Relaxed point defects in GeNaSr5Se5 (P2)

Each is one defect in a periodic cell, named by the atoms that it adds and removes. Nearby atoms may have rearranged, and its site needn't be the most stable one. Unless it was free, the lattice is the bulk crystal's, which may come from another functional.

One Se vacancy (Ge8Na8Se39Sr40), relaxed in r2SCAN:
95
Lattice="6.2624 -6.2677 -0.0498 6.2624 6.2677 -0.0498 0.9051 0 36.9782" pbc="T T T"
Ge 1.142 0.532 0.81
Ge 7.3 0.799 0.905
Ge 5.409 5.153 0.933
Ge 5.472 -1.016 0.956
Na 5.149 -4.065 1.517
Na 8.171 4.06 1.508
Na 4.615 2.038 1.563
Na 8.41 -1.731 1.771
Sr 1.822 1.402 4.249
Se 4.956 -4.632 4.326
Sr 5.051 -1.48 4.279
Sr 8.074 1.475 4.278
Sr 5.12 4.762 4.25
Se 1.959 -1.7 4.382
Se 4.939 1.635 4.382
Sr 5.026 -4.678 7.432
Sr 8.184 -1.585 7.439
Se 5.066 -1.545 7.432
Se 8.155 1.536 7.412
Se 1.888 1.558 7.421
Se 5.042 4.726 7.415
Sr 1.924 -1.589 7.478
Sr 5.021 1.588 7.453
Se 5.066 -4.684 10.582
Se 1.942 -1.561 10.608
Sr 5.073 -1.552 10.585
Se 8.205 -1.563 10.553
Sr 1.932 1.571 10.602
Se 5.063 1.584 10.589
Sr 8.197 1.572 10.562
Sr 5.074 4.719 10.581
Sr 5.1 -4.68 13.731
Se 5.102 -1.546 13.726
Sr 8.233 -1.55 13.708
Se 1.967 1.585 13.747
Sr 5.098 1.588 13.733
Se 8.23 1.584 13.701
Se 5.101 4.722 13.724
Sr 1.97 -1.548 13.758
Se 8.263 -1.539 16.846
Sr 11.394 -1.538 16.826
Se 5.131 -4.672 16.871
Sr 8.262 -4.673 16.851
Se 2 -1.539 16.896
Sr 5.132 -1.539 16.877
Se 5.131 1.595 16.872
Sr 8.263 1.595 16.852
Sr 5.163 -4.665 20.023
Se 8.294 -4.664 19.991
Sr 2.031 -1.53 20.048
Se 5.162 -1.531 20.017
Sr 8.293 -1.53 19.998
Se 11.424 -1.531 19.967
Sr 5.163 1.603 20.023
Se 8.294 1.604 19.991
Sr 8.327 -4.654 23.143
Se 8.323 -1.52 23.138
Sr 11.454 -1.524 23.117
Sr 8.327 1.613 23.141
Se 11.458 1.61 23.114
Se 8.323 4.748 23.138
Sr 5.192 -1.524 23.169
Se 5.196 1.61 23.164
Se 8.363 -4.641 26.283
Se 5.218 -1.521 26.31
Sr 8.349 -1.509 26.291
Se 11.48 -1.521 26.254
Sr 5.23 1.613 26.315
Se 8.363 1.627 26.276
Sr 11.495 1.615 26.266
Sr 8.351 4.761 26.291
Sr 8.409 -4.616 29.436
Se 8.361 -1.483 29.433
Sr 11.496 -1.527 29.399
Sr 8.409 1.649 29.416
Se 11.545 1.606 29.415
Se 8.365 4.787 29.432
Sr 5.234 -1.527 29.466
Se 5.279 1.603 29.464
Se 11.465 -1.581 32.498
Sr 11.633 1.555 32.549
Se 8.502 1.707 32.506
Se 8.496 -4.548 32.561
Se 5.212 -1.574 32.601
Sr 8.345 -1.408 32.592
Sr 5.364 1.565 32.596
Sr 8.331 4.842 32.592
Na 11.214 -1.801 35.342
Na 8.794 2.016 35.304
Na 8.514 -4.024 35.396
Na 4.782 -1.462 35.444
Ge 7.995 5.038 35.929
Ge 12.529 0.644 36.044
Ge 8.144 -1.01 36.059
Ge 6.328 0.798 36.119
